Relaxed structures: Na2NiH4

In Na2NiH4, every Ni atom was replaced by Mg or Fe. Each began in the structure of Na2NiH4, and the atoms and the lattice relaxed within its symmetry.

Na2NiH4 (I4/mmm), relaxed in optB86b-vdW (VASP):
{"group": "I4/mmm", "cell": {"a": 3.468, "c": 11.246}, "sites": [["H", "4c", 0, 0.5, 0], ["H", "4e", 0, 0, 0.1442], ["Na", "4e", 0, 0, 0.3594], ["Ni", "2a", 0, 0, 0]]}

Na2NiH4 (I4/mmm), relaxed in rMS-RPBEl (VASP):
{"group": "I4/mmm", "cell": {"a": 3.514, "c": 11.551}, "sites": [["H", "4c", 0, 0.5, 0], ["H", "4e", 0, 0, 0.1401], ["Na", "4e", 0, 0, 0.3627], ["Ni", "2a", 0, 0, 0]]}

Na2NiH4 (I4/mmm), relaxed in HSE06 (our DFT code):
{"group": "I4/mmm", "cell": {"a": 3.473, "c": 11.28}, "sites": [["H", "4c", 0, 0.5, 0], ["H", "4e", 0, 0, 0.141], ["Na", "4e", 0, 0, 0.3614], ["Ni", "2a", 0, 0, 0]]}

Na2NiH4 (I4/mmm), relaxed in LDA (CP2K):
{"group": "I4/mmm", "cell": {"a": 3.368, "c": 11.192}, "sites": [["H", "4c", 0, 0.5, 0], ["H", "4e", 0, 0, 0.1399], ["Na", "4e", 0, 0, 0.3605], ["Ni", "2a", 0, 0, 0]]}

Na2MgH4 (I4/mmm), unstable to distortion according to a learned potential, relaxed in optB86b-vdW (VASP):
{"group": "I4/mmm", "cell": {"a": 3.783, "c": 12.076}, "sites": [["H", "4c", 0, 0.5, 0], ["H", "4e", 0, 0, 0.1649], ["Mg", "2a", 0, 0, 0], ["Na", "4e", 0, 0, 0.3507]]}

Na2MgH4 (I4/mmm), unstable to distortion according to a learned potential, relaxed in rMS-RPBEl (VASP):
{"group": "I4/mmm", "cell": {"a": 3.852, "c": 12.306}, "sites": [["H", "4c", 0, 0.5, 0], ["H", "4e", 0, 0, 0.1632], ["Mg", "2a", 0, 0, 0], ["Na", "4e", 0, 0, 0.3503]]}

Na2FeH4 (I4/mmm), spin-polarized, relaxed in optB86b-vdW (VASP):
{"group": "I4/mmm", "cell": {"a": 3.434, "c": 11.224}, "sites": [["Fe", "2a", 0, 0, 0], ["H", "4c", 0, 0.5, 0], ["H", "4e", 0, 0, 0.1475], ["Na", "4e", 0, 0, 0.3557]]}

Na2FeH4 (I4/mmm), spin-polarized, relaxed in LDA (CP2K):
{"group": "I4/mmm", "cell": {"a": 3.362, "c": 10.88}, "sites": [["Fe", "2a", 0, 0, 0], ["H", "4c", 0, 0.5, 0], ["H", "4e", 0, 0, 0.147], ["Na", "4e", 0, 0, 0.3537]]}
